Relaxed surfaces of Ir4Cu2Ga9 (P31m)

Miller indices refer to the conventional cell with roughly a = 7.3 Å, c = 5.1 Å. A slab's termination, or an adsorbate's site, needn't be the most stable one. Unless it was free, the lattice is the bulk crystal's, which may come from another functional.

A (11-20) slab (6 Cu, 27 Ga and 12 Ir atoms), relaxed in r2SCAN with the first 15 atoms held:
45
Lattice="5.0499 0 0 0 12.6818 0 0 0 24.1304" pbc="T T F"
Cu 0.933 2.114 10.821
Ga 3.369 2.114 10.821
Ir 0.956 6.341 10.821
Ga 3.439 6.341 10.821
Cu 0.933 10.568 10.821
Ga 3.369 10.568 10.821
Ir 4.54 0 11.87
Ga 2.034 4.262 12.021
Ga 2.034 8.419 12.021
Ga 2.034 0 12.082
Ir 4.54 4.079 12.127
Ir 4.54 8.603 12.127
Ga 0.052 6.341 13.166
Ga 0.052 2.031 13.31
Ga 0.052 10.651 13.31
Ga 3.581 0 7.212
Ir 1.066 0 7.337
Cu 0.963 4.237 7.38
Ga 3.443 4.269 7.378
Cu 0.963 8.444 7.38
Ga 3.443 8.413 7.378
Ga 2.036 2.103 8.143
Ga 2.036 10.578 8.143
Ga 2.013 6.341 8.336
Ir 4.546 6.341 8.257
Ir 4.53 2.233 8.447
Ir 4.53 10.449 8.447
Ga 0.082 0 9.536
Ga 0.038 4.276 9.701
Ga 0.038 8.406 9.701
Ir 0.997 0 14.439
Ga 3.455 0 14.408
Ga 3.355 4.146 14.425
Ga 3.355 8.536 14.425
Cu 0.926 4.211 14.471
Cu 0.926 8.471 14.471
Ga 2.059 6.341 15.576
Ir 4.575 6.341 15.598
Ga 2.021 2.031 15.731
Ga 2.021 10.651 15.731
Ir 4.52 2.163 15.784
Ir 4.52 10.519 15.784
Ga 4.672 0 16.907
Ga 4.726 4.285 16.862
Ga 4.726 8.397 16.862

A (11-20) slab (6 Cu, 27 Ga and 12 Ir atoms), relaxed in r2SCAN with the first 18 atoms held:
45
Lattice="5.0499 0 0 0 12.6818 0 0 0 25.3028" pbc="T T F"
Ga 0.052 6.341 10.677
Ga 0.052 2.031 10.821
Ga 0.052 10.651 10.821
Ir 0.956 0 11.993
Ga 3.439 0 11.993
Cu 0.933 4.227 11.993
Ga 3.369 4.227 11.993
Cu 0.933 8.455 11.993
Ga 3.369 8.455 11.993
Ir 4.54 6.341 13.043
Ga 2.034 2.078 13.193
Ga 2.034 10.603 13.193
Ir 4.54 2.262 13.299
Ga 2.034 6.341 13.254
Ir 4.54 10.42 13.299
Ga 0.052 0 14.338
Ga 0.052 4.31 14.482
Ga 0.052 8.371 14.482
Ga 0.801 8.476 7.297
Ga 3.559 6.194 8.302
Cu 0.918 10.657 8.33
Ir 1.071 6.335 8.441
Cu 0.969 2.062 8.504
Ga 3.439 2.064 8.532
Ga 3.373 10.593 8.452
Ga 2.053 4.193 9.357
Ir 4.522 12.652 9.38
Ga 1.997 12.66 9.505
Ir 4.573 4.11 9.597
Ir 4.561 8.621 9.589
Ga 2.095 8.28 9.683
Ga 3.451 6.309 15.561
Ir 0.999 6.355 15.632
Ga 3.359 10.556 15.592
Cu 0.921 10.553 15.659
Cu 0.839 2.126 15.766
Ga 3.34 2.141 15.771
Ir 4.478 0.009 16.678
Ga 1.96 0.039 16.791
Ir 4.427 4.182 16.829
Ga 1.938 4.263 16.86
Ga 2.023 8.383 16.887
Ir 4.505 8.522 16.937
Ga 4.63 6.327 18.03
Ga 4.695 10.667 18.008

A (10-10) slab (4 Cu, 18 Ga and 8 Ir atoms), relaxed in r2SCAN with the first 10 atoms held:
30
Lattice="5.0499 0 0 0 7.3219 0 0 0 24.9713" pbc="T T F"
Ga 0.052 1.316 11.47
Ir 0.956 3.661 11.47
Ga 3.439 3.661 11.47
Ga 2.034 6.061 11.47
Ir 4.54 6.272 11.47
Ga 2.034 2.461 13.549
Ga 0.052 4.833 13.501
Cu 0.933 0 13.584
Ga 3.369 0 13.584
Ir 4.54 2.355 13.732
Ga 4.965 1.121 7.077
Ga 2.012 6.072 7.195
Cu 0.893 3.665 7.316
Ga 3.361 3.787 7.333
Ir 4.544 6.063 7.43
Ir 4.528 2.355 9.19
Cu 0.942 0.021 9.387
Ga 3.379 0.004 9.36
Ga 2.021 2.411 9.404
Ga 0.062 4.85 9.45
Ir 4.54 6.019 15.519
Cu 0.953 3.72 15.655
Ga 3.39 3.698 15.724
Ga 5.037 1.178 15.783
Ga 2.052 6.166 15.864
Ir 4.553 2.642 17.709
Ir 0.914 0.055 17.757
Ga 2.031 2.457 17.889
Ga 0.139 5.016 17.93
Ga 3.419 0.192 18.029

A (11-21) slab (8 Cu, 36 Ga and 16 Ir atoms), relaxed in r2SCAN with the first 28 atoms held:
60
Lattice="8.8944 0 0 -0.1466 8.8932 0 0 0 25.058" pbc="T T F"
Ga 8.778 2.845 10.173
Ga 2.7 8.824 10.173
Ir 2.471 2.512 10.512
Cu 8.365 5.49 10.499
Cu 5.351 8.454 10.499
Ga 4.914 2.101 10.931
Ga 2.019 4.948 10.931
Ga 7.9 8.031 11.047
Ir 7.181 1.483 11.559
Ir 1.365 7.204 11.559
Ir 4.378 4.451 11.766
Ga 6.982 4.084 11.928
Ga 3.968 7.048 11.928
Ga 1.061 1.079 11.97
Ga 2.847 2.894 13.088
Ga 8.728 5.909 13.137
Ga 5.764 8.824 13.137
Cu 5.498 2.575 13.463
Cu 2.484 5.539 13.463
Ir 8.352 8.49 13.476
Ga 8.047 2.034 13.895
Ga 1.901 8.079 13.895
Ga 5.033 5.117 14.011
Ir 7.392 4.29 14.523
Ir 4.167 7.462 14.523
Ir 1.511 1.536 14.73
Ga 4.115 1.169 14.892
Ga 1.101 4.133 14.892
Ga 5.811 3.02 7.442
Ga 2.924 5.86 7.442
Ga 0.073 0.074 7.591
Cu 8.439 2.557 7.692
Cu 2.417 8.48 7.692
Ga 2.055 2.09 7.844
Ga 7.86 5.058 7.81
Ir 5.389 5.479 7.765
Ga 4.928 7.943 7.81
Ir 4.366 1.291 8.588
Ir 1.219 4.387 8.588
Ir 7.271 7.392 8.752
Ga 6.904 1.058 8.94
Ga 0.944 6.921 8.94
Ga 3.891 3.956 9.009
Ga 5.75 5.845 10.189
Ga 6.921 7.036 14.918
Ga 0.007 0.007 16.005
Ga 5.931 3.033 16.135
Ga 2.935 5.98 16.135
Cu 8.516 2.604 16.519
Ir 5.467 5.558 16.453
Cu 2.463 8.558 16.519
Ga 2.017 2.051 17.23
Ga 7.789 4.952 17.199
Ga 4.823 7.87 17.199
Ir 4.441 1.439 17.289
Ir 1.366 4.464 17.289
Ir 7.355 7.477 17.376
Ga 6.888 0.977 17.579
Ga 3.896 3.961 17.553
Ga 0.864 6.904 17.579

A (21-30) slab (10 Cu, 45 Ga and 20 Ir atoms), relaxed in r2SCAN with the first 25 atoms held:
75
Lattice="5.0499 0 0 0 19.3718 0 0 0 27.1649" pbc="T T F"
Ir 4.54 0.89 11.785
Ga 0.052 7.362 11.859
Ga 2.034 0.93 11.993
Ir 0.956 13.837 11.953
Ga 3.439 13.837 11.953
Ga 2.034 16.105 12.739
Ga 0.052 3.156 12.815
Cu 0.933 9.686 12.752
Ga 3.369 9.686 12.752
Ir 4.54 16.305 12.808
Ga 2.034 12.023 13.524
Cu 0.933 5.535 13.551
Ga 3.369 5.535 13.551
Ga 0.052 18.54 13.582
Ir 4.54 11.863 13.663
Ir 4.54 7.809 14.182
Ir 0.956 1.384 14.35
Ga 3.439 1.384 14.35
Ga 0.052 14.28 14.256
Ga 2.034 7.849 14.39
Ga 2.034 3.651 15.136
Cu 0.933 16.604 15.149
Ga 3.369 16.604 15.149
Ir 4.54 3.851 15.205
Ga 0.052 10.075 15.212
Ga 3.671 0.115 7.227
Ir 1.16 0.186 7.359
Ga 2.123 2.422 7.887
Ir 4.603 2.465 8.124
Cu 1.009 15.269 8.184
Ga 3.484 15.253 8.185
Ga 2.106 17.523 8.363
Ga 0.208 4.746 8.667
Ir 4.614 17.46 8.788
Cu 0.963 11.149 8.964
Ga 3.438 11.157 8.987
Ir 4.548 13.373 9.44
Ga 0.169 0.467 9.525
Ga 3.457 7.023 9.471
Ga 2.019 13.387 9.526
Ir 0.952 6.894 9.612
Ga 2.011 9.161 10.118
Ga 3.407 2.789 10.331
Cu 0.962 2.826 10.432
Ir 4.535 9.335 10.393
Ga 0.06 15.686 10.457
Ga 3.371 17.977 11.025
Ga 2.037 5.138 11.063
Ga 0.039 11.593 11.239
Cu 0.946 18.001 11.172
Ir 4.525 4.939 11.297
Ga 3.369 12.366 15.909
Cu 0.936 12.452 15.939
Ga 2.003 18.891 15.892
Ga 0.084 6.07 16.03
Ir 4.506 18.785 16.029
Ga 0.053 1.84 16.643
Ir 0.995 8.289 16.715
Ga 3.457 8.275 16.66
Ga 2.091 14.719 16.671
Ir 4.615 14.777 16.676
Ga 3.329 4.17 17.484
Cu 0.903 4.178 17.56
Ga 2.03 10.519 17.595
Ir 4.528 10.67 17.615
Ga 4.932 16.981 17.673
Ga 3.306 0.075 18.311
Ga 4.743 12.957 18.264
Cu 0.829 19.353 18.295
Ga 2.009 6.554 18.388
Ir 4.497 6.403 18.461
Ir 4.472 2.279 18.933
Ga 1.946 2.233 19.127
Ga 4.657 8.748 19.126
Ga 4.692 4.495 19.906

A (21-31) slab (10 Cu, 45 Ga and 20 Ir atoms), relaxed in r2SCAN with the first 30 atoms held:
75
Lattice="8.8944 0 0 -2.7205 12.1743 0 0 0 25.7062" pbc="T T F"
Ga 2.847 1.565 10.781
Cu 5.498 2.002 11.006
Ir 4.525 6.194 11.261
Ga 7.128 6.589 11.329
Ga 8.047 2.546 11.435
Ga 6.057 10.912 11.49
Ir 1.511 3.473 11.73
Ir -0.25 11.318 11.738
Ga 2.194 11.819 12.044
Ga 4.115 3.714 12.051
Ga 2.993 8.025 12.164
Cu 5.644 8.426 12.45
Ir 7.181 0.396 12.502
Ga -0.701 9.056 12.737
Ga 1.061 0.889 12.803
Ga -0.02 5.114 12.946
Cu 2.631 5.551 13.171
Ir 1.658 9.742 13.426
Ga 4.261 10.138 13.494
Ga 5.179 6.095 13.601
Ga 5.911 2.286 13.656
Ir -0.396 2.692 13.903
Ir -1.356 7.021 13.895
Ga 2.047 3.193 14.209
Ga 1.248 7.263 14.216
Ga 0.126 11.574 14.329
Cu 2.777 11.975 14.615
Ir 4.314 3.945 14.667
Ga 8.047 0.431 14.902
Ga 7.088 4.437 14.968
Ga 2.949 3.734 7.518
Ir 5.403 4.151 7.689
Ga -1.057 4.743 7.763
Ga 5.037 1.795 8.232
Ga 3.93 6.06 8.208
Ga 0.015 0.785 8.28
Cu 2.505 1.271 8.299
Ir 1.256 5.451 8.315
Ga 3.01 10.108 8.836
Cu 5.739 10.606 9.011
Ir 7.355 2.566 9.078
Ga -0.67 11.079 9.082
Ga 1.008 3.079 9.15
Ga 0.071 7.462 9.185
Ir 2.7 7.777 9.551
Ir 1.625 12.044 9.581
Ga 5.128 8.254 9.741
Ga 6.887 0.129 9.88
Ga 5.831 4.462 10.058
Ir -1.504 9.013 10.323
Cu -0.43 4.835 10.356
Ga 2.209 5.487 10.566
Ga 1.149 9.469 10.64
Ga 6.028 8.676 15.106
Cu -0.216 9.143 15.4
Ir 1.526 1.08 15.625
Ga 4.106 1.544 15.557
Ga 3.097 5.814 15.824
Ga 2.233 9.726 15.865
Ir 5.63 6.279 16.059
Ir 4.576 10.552 16.089
Ga -1.766 10.814 16.231
Ga 0.099 2.969 16.445
Ga -0.937 7.034 16.597
Ir 1.526 7.501 16.646
Cu 2.66 3.427 16.842
Ga 4.094 8.079 16.845
Cu 8.532 0.486 17.399
Ga 5.001 4.281 17.395
Ir 7.541 4.656 17.437
Ga 3.235 12.165 17.402
Ga 1.057 5.227 17.559
Ir 4.593 1.927 17.916
Ga 2.312 1.146 18.001
Ga 7.033 2.352 18.161
